Relaxed structures: P-4m2 InGaP2(112) [zincblende (110)] on I-42d CuGaSe2(110)

2 cells of InGaP2(112) on 2 of CuGaSe2(110), with [11-1] along [1-10]; the film is strained by −1.4% and −2.0% in the plane and +1.3% along its normal. The learned potential PET-MAD placed the film on the substrate, for up to three pairs of terminations. DFT then relaxed up to 6 Å on each side of the interface, with the rest of the substrate held and the rest of the film rigid, and the same atoms of each slab alone.

The interface (24 Cu, 46 Ga, 22 In, 44 P and 48 Se atoms), relaxed in r2SCAN+rVV10:
184
Lattice="4.6083 6.4309 0 -8.9742 6.4309 0 0 0 60.48" pbc="T T F"
Se -3.401 2.473 7.892
Se -5.584 8.904 7.892
Se -7.938 5.701 8.234
Se -1.146 5.7 8.234
Cu -1.494 3.41 8.838
Ga -5.898 6.819 8.812
Ga 0.893 6.819 8.812
Cu -3.676 9.841 8.838
Cu -6.474 9.459 10.034
Cu 0.317 9.459 10.034
Se 0.098 2.423 10.247
Se -4.485 5.522 10.242
Se 2.306 5.522 10.242
Ga -2.25 6.434 10.231
Ga 4.541 6.435 10.231
Se -2.085 8.853 10.247
Ga -1.067 3.226 12.202
Se -7.863 5.647 12.222
Se -1.071 5.647 12.222
Cu -5.586 6.423 12.187
Cu 1.205 6.423 12.187
Se -5.537 8.832 12.178
Se 1.254 8.832 12.178
Ga -3.25 9.657 12.202
Cu 0 0 14.181
Se 0.021 2.399 14.196
Ga -4.487 3.215 14.181
Ga 2.304 3.215 14.181
Se -4.448 5.639 14.165
Se 2.343 5.639 14.165
Cu -2.183 6.431 14.181
Se -2.161 8.83 14.196
Se -1.07 5.615 16.143
Se -3.253 12.045 16.143
Se -3.356 2.424 16.174
Cu -1.091 3.215 16.159
Ga -5.579 6.431 16.159
Ga 1.213 6.431 16.159
Se -5.539 8.855 16.174
Cu -3.274 9.646 16.159
Ga 0 0 18.137
Se 0.039 2.424 18.121
Cu -4.487 3.215 18.137
Cu 2.304 3.215 18.137
Ga -2.183 6.431 18.137
Se -2.144 8.855 18.121
Se -4.466 5.615 18.152
Se 2.326 5.615 18.152
Ga -1.091 3.215 20.114
Se -7.843 5.639 20.13
Se -1.052 5.639 20.13
Cu -5.579 6.431 20.114
Cu 1.213 6.431 20.114
Se -5.557 8.83 20.099
Se 1.234 8.83 20.099
Ga -3.274 9.646 20.114
Cu 0 0 22.092
Se 0.021 2.399 22.108
Ga -4.487 3.215 22.092
Ga 2.304 3.215 22.092
Se -4.448 5.639 22.077
Se 2.343 5.639 22.077
Cu -2.183 6.431 22.092
Se -2.161 8.83 22.108
Se -3.356 2.424 24.085
Cu -1.091 3.215 24.07
Se -1.07 5.615 24.055
Ga -5.579 6.431 24.07
Ga 1.213 6.431 24.07
Se -5.539 8.855 24.085
Cu -3.274 9.646 24.07
Se -3.253 12.045 24.055
Se 0.039 2.426 26.025
Ga -2.194 6.429 26.037
Ga 4.604 6.429 26.045
Se -2.133 8.858 26.039
Cu -6.672 9.641 26.05
Cu -4.475 3.215 26.064
Se -4.472 5.61 26.054
Se 2.328 5.602 26.052
Ga -1.111 3.233 27.999
Se -7.851 5.648 28.044
Se -1.057 5.652 28.022
Cu -5.591 6.431 28.009
Cu 1.198 6.417 27.991
Se -5.564 8.831 28.015
Se 1.231 8.805 28.029
Ga -3.303 9.669 27.998
Se 0.145 2.303 29.901
Se -4.376 5.591 29.887
Se 2.297 5.686 29.974
Se -2.156 8.833 30.006
Ga -4.424 3.208 30.07
Cu -2.117 6.4 30.072
Ga -6.546 9.722 30.062
Cu -4.375 12.737 30.085
P -1.001 5.698 31.846
P -5.436 8.844 31.922
In -5.647 6.331 32.042
P 1.146 8.773 32.018
P -3.415 12.069 31.959
In -1.109 3.243 32.07
Ga 1.185 6.394 32.069
Ga -3.276 9.768 32.105
P 2.409 5.664 33.946
P -2.09 8.863 33.929
In -2.121 6.347 33.977
In -6.657 9.596 34.017
Ga 0.13 9.624 34.02
Ga -4.318 12.794 34.001
P -0.026 2.285 34.12
P -4.492 5.537 34.124
P -3.327 2.421 35.95
P -7.806 5.637 35.964
Ga -1.09 3.157 36.057
P -1.129 5.509 36.142
In 1.224 6.349 36.057
Ga -5.574 6.367 36.06
P -5.609 8.722 36.137
In -3.253 9.569 36.054
P 0.057 2.408 37.995
P -4.43 5.623 37.995
Ga -2.19 6.347 38.083
Ga -6.677 9.563 38.083
In 0.132 9.556 38.088
In -4.355 12.771 38.088
P 2.271 5.485 38.175
P -2.216 8.7 38.175
P -1.05 5.602 40.026
P -5.537 8.817 40.026
In -1.095 3.104 40.119
In -5.583 6.319 40.119
Ga 1.19 6.326 40.114
Ga -3.297 9.542 40.114
P 1.164 8.68 40.207
P -3.323 11.895 40.207
P 2.331 5.581 42.057
P -2.156 8.796 42.057
Ga 0.084 9.521 42.145
Ga -4.403 12.736 42.145
P -0.064 2.228 42.238
P -4.551 5.443 42.238
In -2.202 6.298 42.15
In -6.689 9.514 42.15
P 1.224 8.775 44.088
P -3.263 11.991 44.088
Ga -1.144 3.069 44.176
Ga -5.631 6.284 44.176
In 1.179 6.277 44.181
In -3.309 9.493 44.181
P -1.17 5.422 44.269
P -5.657 8.637 44.269
P -0.004 2.324 46.119
P -4.491 5.539 46.119
Ga -2.25 6.263 46.207
Ga -6.737 9.479 46.207
In 0.072 9.472 46.212
In -4.415 12.687 46.212
P 2.211 5.401 46.3
P -2.277 8.617 46.3
In -1.159 3.05 48.211
P -1.141 5.55 48.178
In -5.646 6.265 48.211
Ga 1.111 6.253 48.211
P -5.628 8.766 48.178
Ga -3.376 9.469 48.211
P 1.101 8.612 48.342
P -3.386 11.828 48.342
P 2.284 5.504 50.146
P -2.203 8.719 50.146
P -0.132 2.158 50.34
P -4.619 5.374 50.34
Ga 0.026 9.451 50.311
Ga -4.461 12.666 50.311
In -2.258 6.22 50.384
In -6.745 9.436 50.384
Ga -1.542 3.213 51.862
Ga -6.03 6.429 51.862
In 0.843 6.467 51.925
In -3.644 9.682 51.925
P 0.958 8.898 52.439
P -3.529 12.113 52.439
P -1.288 5.383 52.61
P -5.775 8.598 52.61

The strained slab of P-4m2 InGaP2(112) [zincblende (110)] alone (22 Ga, 22 In and 44 P atoms), relaxed in r2SCAN+rVV10:
88
Lattice="4.6083 6.4309 0 -8.9742 6.4309 0 0 0 34.56" pbc="T T F"
P -1.032 5.729 6.805
P -5.519 8.945 6.805
P 0.943 8.892 6.98
P -3.545 12.108 6.98
In -1.398 3.359 7.478
In -5.885 6.575 7.478
Ga 0.931 6.659 7.578
Ga -3.556 9.875 7.579
In -2.146 6.37 9.02
In -6.633 9.585 9.02
P 2.39 5.665 9.093
P -2.097 8.88 9.093
Ga 0.147 9.606 9.108
Ga -4.34 12.821 9.108
P -0.015 2.308 9.268
P -4.502 5.524 9.268
P -3.332 2.431 11.085
P -7.819 5.646 11.085
Ga -1.095 3.174 11.209
P -1.161 5.532 11.235
Ga -5.582 6.39 11.209
In 1.202 6.357 11.216
P -5.648 8.748 11.235
In -3.285 9.573 11.216
P 0.054 2.412 13.128
P -4.433 5.628 13.128
Ga -2.192 6.352 13.216
Ga -6.679 9.568 13.216
In 0.13 9.56 13.221
In -4.357 12.776 13.221
P 2.268 5.49 13.309
P -2.219 8.705 13.309
P -1.052 5.607 15.159
Ga 1.188 6.331 15.247
P -5.539 8.822 15.159
Ga -3.299 9.546 15.247
In -1.098 3.108 15.252
In -5.585 6.324 15.252
P 1.162 8.684 15.34
P -3.325 11.9 15.34
P 2.329 5.586 17.19
P -2.159 8.801 17.19
In -2.204 6.303 17.283
In -6.691 9.518 17.283
Ga 0.082 9.525 17.278
Ga -4.405 12.741 17.278
P -0.066 2.232 17.371
P -4.553 5.448 17.371
P 1.222 8.78 19.221
P -3.265 11.995 19.221
Ga -1.146 3.074 19.309
Ga -5.633 6.289 19.309
In 1.176 6.282 19.315
In -3.311 9.497 19.315
P -1.172 5.427 19.402
P -5.659 8.642 19.402
P -0.006 2.328 21.253
P -4.493 5.544 21.253
Ga -2.252 6.268 21.341
Ga -6.739 9.483 21.341
In 0.07 9.476 21.346
In -4.417 12.692 21.346
P 2.208 5.406 21.433
P -2.279 8.621 21.433
In -1.161 3.055 23.344
P -1.143 5.555 23.311
In -5.648 6.27 23.344
Ga 1.109 6.258 23.344
P -5.63 8.77 23.311
Ga -3.378 9.473 23.344
P 1.099 8.617 23.475
P -3.388 11.832 23.475
P 2.281 5.508 25.28
P -2.206 8.724 25.28
Ga 0.024 9.456 25.444
Ga -4.463 12.671 25.444
P -0.134 2.163 25.473
P -4.621 5.379 25.473
In -2.261 6.225 25.517
In -6.748 9.441 25.517
Ga -1.545 3.218 26.995
Ga -6.032 6.434 26.995
In 0.841 6.472 27.058
In -3.646 9.687 27.058
P 0.956 8.902 27.572
P -3.532 12.118 27.572
P -1.29 5.387 27.743
P -5.777 8.603 27.743
